Relaxed crystal structures

CuAl (Pm-3m), relaxed in r2SCAN+rVV10:
{"group": "Pm-3m", "cell": {"a": 2.949}, "sites": [["Cu", "1a", 0, 0, 0], ["Al", "1b", 0.5, 0.5, 0.5]]}

CuGa (P-6m2), relaxed in r2SCAN+rVV10:
{"group": "P-6m2", "cell": {"a": 2.779, "c": 3.996}, "sites": [["Cu", "1a", 0, 0, 0], ["Ga", "1d", "1/3", "2/3", 0.5]]}

CuCd (Pm-3m), relaxed in r2SCAN+rVV10:
{"group": "Pm-3m", "cell": {"a": 3.135}, "sites": [["Cu", "1a", 0, 0, 0], ["Cd", "1b", 0.5, 0.5, 0.5]]}

CuZn (P-6m2), relaxed in r2SCAN+rVV10:
{"group": "P-6m2", "cell": {"a": 2.62, "c": 4.144}, "sites": [["Cu", "1a", 0, 0, 0], ["Zn", "1d", "1/3", "2/3", 0.5]]}
